Relaxed structures: amorphous Ta71Ti17Ge12 oxide

A learned potential made each cell by melting and quenching, and DFT then relaxed it at 0 K.

A cell of the glass, with its volume free (Ge4O73Ta22Ti5), relaxed in r2SCAN+rVV10:
104
Lattice="11.6134 0 0 0 11.6134 0 0 0 11.6134" pbc="T T T"
O 2.597 4.084 0.194
Ti 5.437 5.816 0.198
O 4.437 2.448 0.284
O 9.874 4.256 0.283
O 10.02 7.278 0.387
O 3.773 6.644 0.472
O 8.733 9.734 0.523
O 7.056 1.987 0.634
O 9.627 1.49 0.724
Ti 10.804 5.705 0.869
O 6.2 8.979 0.887
Ta 10.461 9.08 0.864
O 0.948 9.21 0.914
Ta 5.506 1.05 1.146
Ta 2.617 2.369 1.093
O 0.711 2.453 1.316
O 3.387 0.515 1.364
Ta 2.499 10.377 1.437
Ta 11.158 0.978 1.543
O 0.955 6.093 1.454
O 5.753 5.082 1.832
O 10.61 10.756 2.043
O 6.022 11.147 2.281
O 3.768 9.549 2.457
O 10.163 5.294 2.632
O 1.257 11.423 2.566
O 10.399 8.311 2.721
Ta 5.749 9.291 2.735
O 2.929 2.897 2.825
O 5.398 1.931 3.023
O 5.129 7.435 3.064
O 7.624 8.49 3.182
O 10.807 1.294 3.497
Ta 5.677 5.758 3.638
O 7.486 5.09 3.876
Ta 11.55 10.85 3.964
Ta 9.177 8.474 4.132
Ta 9.319 5.065 4.193
Ta 4.277 2.652 4.267
O 4.352 4.576 4.252
O 0.918 9.359 4.524
O 9.807 10.255 4.486
O 5.935 9.796 4.62
O 9.879 3.44 4.841
O 9.637 6.765 4.975
O 3.082 1.461 5.112
Ge 10.93 1.979 5.212
O 0.47 0.392 5.375
O 5.837 6.503 5.479
O 0.605 3.061 5.846
O 5.418 2.689 5.932
O 8.273 8.813 6.021
Ti 6.634 9.986 6.232
O 9.768 1.266 6.314
O 2.118 7.413 6.4
Ta 1.289 9.039 6.435
O 2.501 10.432 6.536
Ti 2.431 0.663 6.643
O 6.104 11.61 6.686
O 11.024 9.299 6.786
Ti 5.547 7.09 7.113
O 5.654 8.876 7.242
Ge 9.395 9.251 7.369
Ta 5.703 1.685 7.475
O 3.9 0.885 7.575
O 8.54 10.771 7.615
Ta 0.739 3.535 7.683
O 1.068 5.448 7.663
O 1.144 1.478 7.819
Ge 9.113 0.845 7.869
O 7.586 1.718 7.982
O 10.537 3.971 7.977
O 4.024 6.662 8.005
O 2.687 3.422 8.227
O 6.895 6.442 8.175
Ta 2.207 6.724 8.405
O 1.411 8.59 8.428
O 9.3 8.132 8.655
O 10.43 0.744 9.061
O 5.1 2.584 9.068
O 1.352 10.942 9.193
O 9.171 5.684 9.605
Ta 7.919 7.077 9.558
Ta 0.64 1.024 9.72
O 0.275 2.986 9.701
O 2.657 5.312 9.739
O 7.079 8.936 9.795
Ta 3.581 3.408 9.895
O 8.926 2.816 10.006
Ta 10.288 4.208 10.001
Ta 1.275 9.401 10.32
O 8.058 0.069 10.442
O 1.848 7.494 10.361
O 2.387 1.862 10.491
O 4.981 4.671 10.567
O 11.031 9.391 10.604
O 0.121 5.413 10.758
Ge 8.352 1.636 11.128
O 6.959 6.604 11.123
O 2.874 10.073 11.216
Ta 7.088 10.105 11.202
O 5.633 11.399 11.339
O 0.396 0.271 11.515
Ta 2.096 5.947 11.593

A cell of the glass, with its volume free (Ge3O71Ta22Ti5), relaxed in r2SCAN+rVV10:
101
Lattice="11.0442 0 0 0 11.0442 0 0 0 11.0442" pbc="T T T"
O 2.905 4.928 0.134
O 8.866 7.629 0.175
Ta 11.032 2.324 0.263
O 0.148 6.464 0.312
Ti 1.234 7.879 0.34
O 4.839 10.89 0.453
Ti 9.639 5.61 0.681
Ti 6.868 6.974 0.743
O 3.41 2.121 0.767
O 2.875 7.412 0.93
O 5.299 6.007 0.985
O 7.804 1.802 1.061
O 10.402 0.916 1.33
O 6.233 8.499 1.433
O 0.969 3.181 1.647
O 2.034 10.872 1.614
Ta 3.529 5.79 1.742
Ge 5.599 10.075 1.805
O 0.738 8.527 2.022
Ta 11.032 10.258 2.05
O 8.094 6.268 2.11
O 5.511 1.807 2.308
Ge 3.901 2.446 2.406
O 10.176 5.072 2.397
O 3.967 4.144 2.64
O 9.394 9.583 2.723
O 6.945 10.772 2.74
Ta 7.28 1.741 2.942
O 1.807 5.827 2.872
O 8.153 3.51 3.007
O 4.295 9.934 2.967
Ti 0.522 3.939 3.3
O 3.033 1.476 3.522
O 4.053 6.882 3.548
Ta 8.575 5.157 3.644
Ta 2.651 10.605 3.588
O 10.807 2.393 3.826
O 0.605 10.913 3.755
O 8.693 0.841 3.932
O 6.865 8.379 3.956
O 6.493 5.573 4.05
Ti 2.237 7.022 4.216
O 2.159 8.801 4.242
Ta 8.293 9.783 4.297
O 6.381 2.579 4.553
O 1.84 3.767 4.583
O 10.257 4.851 4.715
Ta 5.605 7.235 4.653
Ta 10.392 1.096 5.167
O 8.819 8.057 5.317
O 3.032 10.97 5.438
Ta 6.127 4.097 5.542
O 4.293 4.445 5.546
O 4.83 8.86 5.525
O 9.683 10.381 5.544
O 6.979 10.621 5.484
O 8.045 4.72 5.641
O 2.238 6.211 5.803
O 9.506 2.381 6.2
Ta 2.455 4.264 6.273
O 0.85 1.056 6.421
O 5.73 6.537 6.425
Ta 9.864 4.271 6.638
Ta 5.707 9.992 6.681
O 4.816 0.618 6.994
O 0.624 3.954 6.959
O 10.119 6.251 7.012
Ta 2.58 0.675 7.054
O 3.146 2.541 7.063
Ta 8.933 7.635 7.145
O 6.061 3.165 7.201
O 7.071 8.744 7.416
O 2.148 9.946 7.763
O 7.759 6.467 8.136
O 2.739 4.908 8.175
O 4.752 9.032 8.191
O 8.863 4.142 8.252
Ta 5.258 1.959 8.437
Ta 5.91 7.343 8.401
O 9.659 8.821 8.447
Ta 2.842 8.662 8.937
O 6.521 0.646 8.961
O 5.8 5.334 8.956
O 3.568 0.818 9.088
O 4.038 6.982 9.139
Ge 7.501 4.678 9.22
O 1.397 7.636 9.393
O 6.94 2.968 9.633
O 4.405 3.207 9.583
Ta 3.868 5.007 9.57
O 9.597 1.657 9.872
O 6.553 7.761 10.058
Ta 7.867 1.356 10.304
Ta 9.293 9.122 10.281
O 1.339 1.431 10.378
O 2.684 9.589 10.512
O 8.07 10.451 10.651
O 7.854 5.384 10.783
Ta 3.035 0.504 10.966
O 10.108 4 10.992
O 10.921 9.611 11.032

A cell of the glass, with its volume free (Ge4O68Ta20Ti5), relaxed in r2SCAN+rVV10:
97
Lattice="10.8319 0 0 0 10.8319 0 0 0 10.8319" pbc="T T T"
O 3.673 5.869 0.037
O 0.804 10.057 0.24
O 7.783 7.237 0.261
O 1.25 7.296 0.446
Ta 1.329 2.43 0.636
O 8.092 1.924 0.803
O 1.463 4.291 0.972
Ti 7.947 5.597 1.19
O 8.887 9.511 1.194
O 5.282 8.029 1.269
Ge 4.549 6.43 1.425
O 3.558 10.126 1.431
O 6.045 10.463 1.486
O 10.801 1.419 1.583
Ta 7.133 8.83 1.583
O 5.572 2.434 1.655
O 5.849 5.302 1.722
Ta 10.484 10.362 1.689
O 9.664 5.52 1.757
O 2.684 1.843 1.888
Ta 4.321 0.901 2.03
O 7.676 4.031 2.312
Ta 8.579 2.335 2.61
O 3.347 6.668 2.676
O 7.57 7.22 2.739
O 0.425 9.515 3.088
O 9.182 0.458 3.181
O 4.001 3.894 3.176
O 10.025 3.296 3.289
Ta 5.906 3.802 3.336
Ti 10.489 5.144 3.367
O 0.176 6.953 3.491
O 7.205 9.685 3.522
O 4.786 0.457 3.828
O 7.133 2.282 3.864
O 1.395 4.712 4.036
Ge 3.654 7.345 4.245
O 5.072 8.384 4.216
O 6.478 5.329 4.282
O 1.925 2.038 4.65
Ta 7.752 6.757 4.581
Ge 5.709 9.997 4.614
Ta 2.797 3.72 4.718
O 9.151 5.565 4.667
Ta 0.393 8.241 4.748
O 2.269 8.25 4.784
O 9.05 8.406 4.835
Ta 8.833 10.426 4.843
O 4.936 3.266 5.34
O 3.99 6.024 5.357
O 10.726 10.136 5.475
Ti 1.14 0.797 5.8
O 9.198 1.265 5.804
O 7.171 10.356 5.776
O 6.652 7.151 6.122
O 2.531 10.62 6.077
O 0.145 7.255 6.392
O 4.991 10.165 6.352
O 2.472 3.865 6.569
O 7.286 3.976 6.686
Ti 8.618 2.714 6.918
Ta 5.037 6.654 7.009
O 6.728 1.593 7.061
Ta 5.592 3.227 7.156
O 3.734 7.989 7.152
O 0.969 1.707 7.341
Ge 3.468 9.736 7.348
O 9.836 4.064 7.462
O 4.806 4.919 7.639
Ta 6.448 10.633 7.736
O 4.062 2.038 7.765
O 7.641 9.231 8.043
Ta 2.383 2.734 8.161
Ta 10.551 6.876 8.204
O 8.677 6.63 8.375
O 2.058 9.807 8.424
O 8.57 2.349 8.68
O 5.871 7.112 8.718
O 4.75 10.133 8.684
O 1.666 6.946 8.819
O 2.248 4.317 9.135
O 10.492 8.501 9.069
Ti 7.426 7.766 9.232
O 5.969 3.145 9.298
O 6.867 0.58 9.447
Ta 9.449 3.921 9.38
O 10.704 5.458 9.62
O 2.162 1.802 9.934
Ta 1.511 8.713 9.89
O 3.406 8.544 10.236
O 10.607 2.887 10.331
O 6.606 9.138 10.408
O 8.055 4.609 10.478
Ta 1.829 5.681 10.476
Ta 6.39 1.957 10.611
Ta 4.772 9.719 10.737
O 4.676 0.925 10.766

A cell of the glass, with its volume free (Ge3O71Ta22Ti5), relaxed in r2SCAN+rVV10:
101
Lattice="11.268 0 0 0 11.268 0 0 0 11.268" pbc="T T T"
O 2.232 10.541 0.025
O 7.372 1.87 0.144
Ta 0.334 11.144 0.105
O 5.024 6.429 0.598
O 5.732 9.028 0.582
O 2.372 3.936 0.675
Ti 3.325 5.812 0.654
O 8.244 10.76 0.779
O 1.346 1.703 0.983
O 9.558 8.343 0.988
O 6.803 4.591 1.278
O 2.499 7.189 1.503
O 10.929 10.664 1.794
Ti 7.489 0.93 2.045
Ta 9.23 9.826 2.145
Ta 2.581 2.673 2.294
O 4.06 4.969 2.275
Ta 5.704 5.82 2.316
Ta 5.522 9.448 2.307
O 5.962 0.04 2.37
O 4.406 2.388 2.551
O 3.662 9.721 2.64
O 7.15 2.524 2.801
O 7.431 9.015 2.837
O 4.925 7.588 2.971
O 8.667 0.147 3.16
Ta 2.848 8.039 3.171
O 1.837 3.972 3.372
O 1.022 8.635 3.351
O 2.185 1.287 3.625
O 7.215 6.602 3.73
O 9.654 8.681 3.901
O 5.886 4.649 3.986
Ta 5.749 2.664 4.104
O 2.653 6.424 4.17
Ge 11.196 8.154 4.593
Ta 7.773 8.333 4.721
Ta 1.418 5.111 4.883
O 0.016 6.451 4.913
O 6.512 1.188 5.027
O 8.984 4.523 5.149
O 6.08 9.043 5.107
O 4.083 2.633 5.172
O 2.894 8.786 5.192
O 4.304 11.093 5.224
Ta 3.026 1.07 5.311
O 0.145 3.739 5.276
Ta 7.36 5.296 5.293
O 6.741 3.419 5.749
O 8.219 6.983 5.92
O 8.563 9.554 6.135
O 0.173 8.98 6.179
O 1.609 11.248 6.2
O 8.959 2.022 6.276
Ti 10.03 3.495 6.421
O 2.284 4.949 6.501
Ti 5.428 10.006 6.597
Ta 7.153 1.79 6.795
Ta 2.189 9.218 6.8
O 6.643 5.512 7.103
O 6.387 0.066 7.216
O 2.9 1.735 7.369
O 10.606 0.02 7.529
O 0.139 2.576 7.512
Ta 9.824 9.578 7.481
O 3.759 10.087 7.545
O 2.43 7.53 7.669
Ta 0.926 0.991 7.83
O 5.752 2.699 7.929
O 9.502 4.479 7.925
O 6.033 8.847 7.915
O 4.171 4.666 8.177
Ta 2.431 5.733 8.339
O 10.243 8.003 8.399
O 0.613 5.566 8.553
O 1.555 10.207 8.561
O 8.006 1.495 8.657
Ta 4.036 2.614 8.75
Ta 5.993 5.074 8.762
O 8.993 10.042 9.178
O 2.374 3.482 9.331
Ge 10.413 4.977 9.316
O 5.669 6.729 9.414
O 4.052 0.96 9.706
Ta 3.104 10.538 9.665
O 1.2 1.157 9.752
O 7.473 4.389 9.825
Ta 6.037 8.703 9.801
O 4.089 9.022 9.921
O 6.596 10.573 9.92
Ta 8.173 0.381 10.101
O 2.853 6.054 10.137
O 7.783 8.023 10.228
O 5.106 3.578 10.332
Ta 9.646 8.163 10.318
O 10.97 3.725 10.441
O 9.964 6.292 10.379
O 11.116 9.512 10.604
O 10.044 0.75 10.684
Ti 1.288 2.951 10.742
Ge 6.715 3.515 11.169

A cell of the glass, with its volume free (Ge4O68Ta20Ti5), relaxed in r2SCAN+rVV10:
97
Lattice="11.1543 0 0 0 11.1543 0 0 0 11.1543" pbc="T T T"
O 8.559 2.355 0.114
Ti 11.055 10.183 0.12
O 5.611 6.489 0.349
O 0.084 1.02 0.497
O 9.453 7.241 0.532
Ta 7.497 6.948 0.564
O 9.17 10.792 0.657
O 2.857 1.921 0.826
Ta 0.141 7.147 0.938
O 4.381 4.284 1.11
O 11.132 9.086 1.528
Ta 9.554 1.543 1.598
O 7.979 5.5 1.763
Ge 3.251 3.281 1.906
O 1.919 7.299 1.871
O 7.007 8.104 2.047
O 1.761 4.188 2.159
O 9.718 3.285 2.359
O 10.893 5.76 2.357
O 7.956 1.018 2.48
O 10.656 0.729 3.009
Ta 9.151 4.979 3.122
O 4.302 8.602 3.199
Ti 2.601 7.775 3.44
O 5.618 10.663 3.362
O 3.826 2.908 3.493
O 3.002 0.584 3.591
Ta 1.232 5.128 3.721
Ta 6.286 8.666 3.652
O 3.27 6.015 3.946
O 9.191 6.842 4.01
Ta 7.214 0.463 4.134
O 7.828 4.291 4.248
O 7.792 9.707 4.161
O 0.969 7.024 4.297
O 6.122 2.027 4.396
O 6.048 6.936 4.44
Ta 3.875 10.32 4.433
O 10.675 4.638 4.635
O 2.353 9.235 4.573
O 10.882 9.599 4.619
Ta 10.716 0.292 4.846
O 8.962 1.224 4.837
Ta 2.836 2.07 4.946
O 1.872 3.781 4.853
Ge 4.668 6.074 5.091
Ta 10.335 7.768 5.129
Ge 6.606 3.506 5.206
O 1.107 1.251 5.326
O 5.38 9.412 5.52
O 5.25 4.524 5.562
O 3.705 0.341 5.973
O 7.146 0.245 6.168
O 9.122 8.616 6.316
O 3.923 6.918 6.425
O 10.859 6.559 6.467
O 3.703 2.643 6.565
O 7.333 2.896 6.647
O 9.989 2.803 6.662
Ta 10.548 4.584 6.678
O 9.995 0.043 6.758
Ti 8.586 1.582 6.821
O 8.646 5.308 6.936
Ti 6.394 9.86 7.085
O 1.099 4.306 7.469
O 0.552 9.207 7.606
O 6.289 8.075 7.699
Ti 9.807 9.588 7.739
Ta 4.265 1.244 7.777
Ge 4.7 7.403 7.94
O 5.11 10.656 7.988
O 7.948 10.104 8.313
O 5.682 2.046 8.609
Ta 8.898 6.182 8.588
O 1.589 6.648 8.614
O 8.467 1.647 8.696
O 9.545 7.863 8.7
O 3.542 8.525 8.695
O 10.353 5.022 8.828
O 4.95 5.984 8.895
Ta 1.645 8.442 8.898
O 2.941 1.302 9.062
Ta 1.282 4.787 9.368
O 10.016 10.157 9.646
O 0.864 2.932 9.895
O 3.062 4.579 9.944
Ta 7.202 2.145 9.955
O 7.702 5.966 9.992
Ta 8.114 10.248 10.262
O 1.52 10.658 10.285
O 6.255 3.771 10.372
O 0.707 8.317 10.524
O 6.751 0.416 10.569
Ta 1.71 1.415 10.59
Ta 4.898 5.027 10.555
O 7.357 8.661 10.697
O 0.651 5.735 10.913

A cell of the glass, with its volume free (Ge4O68Ta20Ti5), relaxed in r2SCAN+rVV10:
97
Lattice="11.1098 0 0 0 11.1098 0 0 0 11.1098" pbc="T T T"
O 10.284 6.833 0.046
Ta 1.013 7.093 0.051
O 7.971 7.867 0.344
O 2.716 8.168 0.377
O 9.441 0.619 0.626
O 10.609 3.053 0.755
Ge 7.571 6.231 0.903
Ta 4.292 7.252 0.921
O 6.271 10.656 0.858
O 0.517 8.918 1.299
O 1.472 5.964 1.472
O 1.765 0.019 1.561
O 2.471 3.095 1.787
O 8.815 5.395 1.783
O 6.04 6.437 1.783
O 8.196 2.535 1.944
O 4.755 8.901 2.229
Ti 8.889 0.891 2.278
O 4.227 0.881 2.388
Ge 2.551 1.43 2.361
Ta 9.632 3.772 2.359
O 3.741 6.099 2.552
Ta 5.42 10.558 2.647
Ta 2.068 4.698 2.813
Ta 0.872 9.78 2.912
O 7.405 11.02 3.035
O 0.295 4.254 3.085
O 10.14 1.957 3.316
O 10.415 10.727 3.269
Ti 5.402 5.885 3.55
O 1.648 1.395 3.848
O 2.597 9.911 3.829
O 6.272 4.406 3.937
O 0.767 8.218 4.025
O 3.312 3.997 4.137
O 9.549 7.034 4.067
O 6.526 7.244 4.094
O 8.959 4.049 4.159
O 5.508 10.652 4.621
O 7.326 1.935 4.697
O 1.617 5.685 4.749
Ta 11.086 1.126 4.811
Ta 7.241 0.075 5.146
Ta 8.05 7.596 5.135
O 8.104 9.465 5.058
Ta 7.5 3.749 5.3
O 4.559 5.959 5.335
Ta 11.087 6.827 5.259
O 0.714 10.594 5.475
O 3.923 8.44 5.614
Ta 2.128 9.273 5.621
O 9.385 0.647 5.738
Ta 3.071 4.782 5.866
O 7.876 5.658 5.949
O 0.323 2.455 6.111
O 10.477 5.252 6.244
O 1.171 7.808 6.442
O 3.53 3.108 6.51
O 9.61 7.557 6.473
O 6.099 3.406 6.671
Ta 4.904 7.378 6.775
O 6.7 7.799 6.753
O 8.869 3.097 6.913
O 7.184 0.55 7.005
O 2.743 10.196 7.159
Ge 8.764 1.352 7.296
O 1.712 4.708 7.356
Ta 0.086 3.778 7.518
O 3.999 5.783 7.627
Ta 8.963 5.977 7.634
O 4.509 0.882 7.916
Ta 4.839 2.699 7.909
O 4.269 8.346 8.264
O 7.423 5.179 8.416
Ta 4.034 10.254 8.572
O 9.537 0.891 8.739
O 10.143 4.979 8.664
O 8.899 7.454 8.84
O 0.331 2.775 9.058
O 3.556 3.536 9.135
Ti 3.156 5.265 9.239
O 5.901 10.17 9.167
O 6.11 2.841 9.332
Ge 7.356 3.989 9.7
O 1.548 6.042 9.714
O 8.731 3.023 10.036
O 0.398 8.775 9.987
O 8.577 9.827 10.145
O 3.037 10.46 10.089
Ti 9.601 8.305 10.203
O 0.54 0.448 10.355
Ta 10.218 1.881 10.387
Ta 6.789 9.48 10.645
O 4.017 5.863 10.735
O 5.49 8.079 10.839
Ti 1.374 10.18 10.918
O 6.869 5.02 10.993
